Relaxed structures from a DFT study of the asymmetric 56° grain boundary (1 0 2)/(-4 3 -2) in MnP-type NiSi

They can include metastable forms and reference structures, such as a clean host or a free molecule. Learned potentials proposed many of the starting structures, and made any amorphous part.

A form of the boundary (158 Ni and 158 Si atoms), relaxed in r2SCAN:
316
Lattice="10.0638 0 0.0056 -3.4508 11.6838 0.005 -4.1186 -1.5926 32.1047" pbc="T T T"
Ni 0.783 8.639 0.295
Ni 4.131 8.642 0.32
Ni 7.439 8.642 0.294
Si 4.15 6.429 0.824
Si 7.488 6.431 0.822
Si 0.787 6.431 0.899
Ni -2.6 11.22 0.928
Ni 0.75 11.208 0.921
Ni 4.09 11.229 0.985
Si 2.507 1.217 1.153
Si 5.856 1.213 1.231
Si 9.241 1.22 1.203
Si 7.53 3.261 1.212
Si 0.83 3.3 1.277
Si 4.148 3.281 1.261
Ni 5.835 4.965 1.434
Ni -0.904 4.975 1.503
Ni 2.49 4.982 1.524
Si -0.928 9.747 1.562
Si 2.433 9.759 1.616
Si 5.786 9.787 1.586
Ni -0.949 7.552 2.104
Ni 5.817 7.581 2.097
Ni 2.488 7.556 2.151
Ni 7.592 1.41 2.817
Ni 0.86 1.462 2.77
Ni 4.129 1.451 2.77
Si 0.713 10.904 3.23
Ni 7.542 4.001 3.311
Si -2.565 10.907 3.266
Ni 0.809 4.024 3.413
Ni 4.153 4.036 3.391
Si 4.092 10.892 3.378
Si 5.835 5.739 3.502
Si -0.993 5.726 3.65
Si 2.578 5.743 3.67
Si 0.742 7.749 3.669
Si 4.16 7.802 3.72
Si -2.587 7.799 3.763
Ni -0.904 9.448 3.898
Ni 5.807 9.489 3.914
Si 5.856 2.482 3.965
Si 2.478 2.586 4.03
Ni 2.379 9.469 3.957
Si -0.8 2.576 4.081
Ni -0.633 0.325 4.621
Ni 2.505 0.312 4.605
Ni 5.654 0.246 4.652
Ni 0.75 5.931 5.045
Ni 7.289 5.979 5.202
Ni 4.508 6.02 5.285
Si 7.504 1.061 5.517
Si 7.348 3.731 5.582
Si 4.644 3.545 5.724
Ni 2.662 4.65 5.846
Ni 0.516 8.346 5.844
Ni 4.081 8.52 5.827
Si 0.666 3.761 5.921
Ni -2.297 8.342 6.032
Si -0.877 10.204 6.036
Si 6.009 9.91 6.111
Ni 2.7 2.219 6.223
Si 2.054 10.049 6.164
Si 2.417 6.907 6.256
Si 0.942 0.741 6.433
Ni -1.069 2.462 6.445
Si 4.102 0.475 6.543
Si -0.913 6.424 6.472
Si 5.866 7.162 6.769
Ni 6.041 4.807 7.054
Ni 8.919 0.144 7.189
Ni 6.244 0.443 7.262
Si 4.032 10.141 7.526
Ni -2.338 10.179 7.735
Ni 4.553 2.324 7.873
Si 6.81 2.716 7.881
Si 3.884 4.617 7.859
Ni 2.479 8.485 7.858
Ni 0.309 10.044 7.985
Si -0.461 3.723 8.234
Ni 1.624 4.527 8.162
Si -1.294 8.146 8.319
Si 2.223 2.314 8.359
Ni -0.646 5.903 8.726
Ni 0.656 0.689 8.757
Si -2.935 5.919 8.832
Si 1.606 6.666 8.775
Ni -3.623 8.165 8.809
Si 4.23 7.415 8.96
Ni -1.529 1.91 9.092
Si 6.925 0.158 9.413
Ni 5.562 4.213 9.383
Si -3.82 10.386 9.444
Ni 4.622 0.228 9.631
Si -1.029 11.111 9.561
Ni 4.102 9.529 9.696
Si 1.804 9.706 9.735
Ni 3.304 5.526 9.893
Ni 0.244 7.955 10.055
Si 4.624 2.375 10.291
Si 1.657 3.817 10.308
Ni 2.401 1.539 10.44
Si 7.182 3.037 10.506
Ni -1.996 9.223 10.535
Ni -0.664 3.904 10.571
Si 0.105 1.72 10.68
Ni -1.496 -0.05 10.954
Si -3.599 7.463 10.983
Ni -2.84 5.235 11.122
Si -0.603 6.09 11.102
Si 1.938 6.747 11.307
Si 4.957 5.313 11.392
Ni 4.173 7.542 11.353
Ni 6.275 1.168 11.504
Si 4.656 -0.519 11.812
Ni 3.332 3.591 11.791
Ni 1.951 8.927 11.916
Si 4.219 9.732 11.978
Ni 2.365 -0.473 12.055
Si -0.35 9.013 12.101
Si -3.287 10.374 12.068
Ni 1.029 4.869 12.315
Ni -1.932 7.271 12.521
Si -0.569 3.123 12.722
Ni 0.17 0.867 12.786
Si 2.422 1.693 12.768
Si 4.972 2.383 12.944
Ni 7.213 3.209 12.906
Si -2.116 0.978 13.001
Ni -4.206 8.518 13.095
Ni 2.877 10.947 13.368
Si -2.824 5.392 13.51
Si 4.251 6.781 13.49
Ni 5.016 4.556 13.57
Si -0.294 6.075 13.736
Ni 1.965 6.892 13.7
Si 2.721 4.652 13.807
Ni 4.069 0.503 13.917
Ni 1.113 2.929 14.202
Si -1.002 10.471 14.239
Ni -0.243 8.251 14.318
Si 1.985 9.065 14.323
Ni -3.282 10.551 14.506
Si -2.526 8.323 14.584
Si 4.536 9.729 14.55
Ni -1.183 4.19 14.731
Ni 5.926 6.596 14.977
Si -2.793 2.456 15.084
Ni -2.038 0.219 15.173
Si 0.209 1.034 15.157
Ni 4.99 2.541 15.343
Si 5.742 0.315 15.43
Si 2.76 1.708 15.382
Ni 3.624 7.853 15.522
Ni 0.668 10.279 15.769
Si 5.017 4.715 15.949
Si 2.02 6.121 15.869
Ni 2.776 3.889 15.989
Ni -0.282 6.202 16.127
Si 0.475 3.97 16.246
Si -2.523 5.376 16.166
Ni 1.827 -0.188 16.346
Ni -1.129 2.238 16.593
Si -0.265 8.383 16.733
Si -3.248 9.776 16.685
Ni -2.496 7.55 16.772
Ni 4.533 9.872 16.943
Si 5.287 7.635 17.031
Si 2.286 9.057 16.958
Ni -3.431 3.495 17.139
Ni 3.677 5.902 17.384
Si 5.02 1.768 17.532
Ni 5.777 -0.46 17.609
Si -2.042 0.362 17.565
Si 0.509 1.026 17.792
Ni 2.737 1.84 17.798
Si 3.496 -0.38 17.876
Ni 1.381 7.163 17.914
Ni -1.575 9.588 18.198
Si -0.227 5.439 18.308
Ni 0.529 3.199 18.416
Si 2.788 4.016 18.379
Ni -2.521 5.536 18.545
Si -1.756 3.31 18.625
Si 5.319 4.699 18.605
Ni -0.383 -0.856 18.747
Ni 6.7 1.573 19.021
Si 4.611 9.113 19.114
Ni -4.718 6.882 19.209
Si -2.478 7.708 19.171
Si 0.072 8.398 19.347
Ni 2.324 9.224 19.329
Si 3.063 6.968 19.393
Ni 4.426 2.82 19.595
Ni 1.465 5.222 19.8
Si 5.781 -0.283 20.048
Si 2.844 1.079 20.014
Si -1.725 0.359 20.137
Ni 0.13 10.564 20.06
Ni 0.544 1.165 20.199
Ni -0.838 6.501 20.325
Si -2.162 10.61 20.303
Ni -3.781 8.924 20.611
Si -2.463 4.778 20.723
Ni -1.679 2.549 20.762
Si 0.556 3.345 20.808
Si 3.098 4.001 21.013
Ni 5.334 4.856 20.994
Si 6.093 2.628 21.132
Ni 3.991 10.141 21.161
Si 2.389 8.371 21.436
Ni 3.158 6.187 21.544
Ni 4.491 0.868 21.58
Si -4.688 7.054 21.609
Ni 0.093 8.553 21.675
Si 0.838 6.274 21.808
Si -2.13 7.716 21.825
Ni 2.251 2.136 22.06
Ni -0.81 4.565 22.222
Si 0.691 0.385 22.381
Ni -1.607 0.562 22.42
Ni -2.128 9.863 22.485
Si 3.523 -1.02 22.555
Si 6.314 -0.295 22.671
Ni -3.068 5.878 22.732
Si -4.43 9.933 22.702
Ni 4.024 8.181 23.023
Si -1.736 2.677 23.155
Ni 6.117 1.926 23.306
Si 0.889 3.425 23.34
Si 5.43 4.173 23.283
Ni 3.14 4.188 23.389
Ni 1.839 9.402 23.359
Si 3.788 1.945 23.796
Si 0.271 7.777 23.756
Si 2.956 6.368 23.881
Ni 0.87 5.564 23.954
Ni 2.185 0.047 24.13
Si -4.316 7.375 24.234
Ni -2.058 7.767 24.243
Ni 0.015 1.606 24.257
Si -1.39 5.474 24.256
Ni 4.832 -0.087 24.38
Si -1.538 -0.05 24.589
Ni -3.749 9.648 24.853
Ni -6.425 9.947 24.926
Ni -3.547 5.284 25.061
Si -3.371 2.929 25.346
Si 3.407 3.667 25.643
Si -1.608 9.617 25.573
Ni 3.563 7.629 25.67
Si 1.553 9.35 25.682
Si 0.078 3.184 25.859
Ni -0.205 7.873 25.893
Si 0.441 0.042 25.952
Si -3.514 0.181 26.004
Si 3.371 -0.113 26.079
Ni 4.792 1.749 26.083
Si 1.828 6.33 26.194
Ni -1.587 1.571 26.288
Ni 1.978 1.745 26.271
Ni -0.168 5.441 26.269
Si -2.15 6.546 26.391
Si -4.853 6.361 26.534
Si -5.009 9.03 26.599
Ni -2.014 4.071 26.83
Ni -4.795 4.112 26.913
Ni 1.745 4.16 27.07
Ni -3.159 9.846 27.463
Ni -0.01 9.779 27.511
Ni 3.128 9.767 27.494
Si 3.294 7.515 28.034
Si 0.017 7.505 28.085
Ni -3.312 0.602 28.201
Ni 0.116 0.622 28.159
Ni 3.398 0.643 28.217
Si -3.361 7.609 28.15
Si -1.666 2.29 28.395
Si 1.752 2.342 28.446
Si 5.081 2.293 28.353
Si -0.083 4.348 28.445
Si 3.487 4.365 28.465
Si -3.34 4.352 28.613
Si -1.597 -0.8 28.738
Ni -1.658 6.055 28.724
Ni 1.685 6.067 28.702
Si 5.06 -0.816 28.849
Ni -5.048 6.09 28.804
Si 1.782 -0.812 28.886
Ni -1.635 8.64 29.345
Ni 1.634 8.63 29.345
Ni -5.098 8.681 29.299
Ni -3.323 2.51 30.018
Ni 0.007 2.535 29.964
Ni 3.443 2.539 30.011
Si -3.292 0.304 30.529
Si 0.061 0.333 30.5
Si 3.423 0.344 30.553
Ni 0.004 5.11 30.592
Ni 3.398 5.116 30.612
Ni -3.341 5.126 30.681
Si 1.665 6.791 30.839
Si -5.036 6.831 30.904
Si -1.653 6.81 30.854
Si -6.746 8.871 30.913
Si -3.362 8.878 30.884
Si -0.012 8.874 30.962
Ni -1.596 -1.138 31.13
Ni 1.745 -1.117 31.194
Ni 5.094 -1.128 31.187
Si 1.708 3.66 31.216
Si -4.993 3.66 31.294
Si -1.656 3.662 31.292
Ni -4.945 1.449 31.821
Ni -1.637 1.45 31.795
Ni 1.712 1.452 31.821
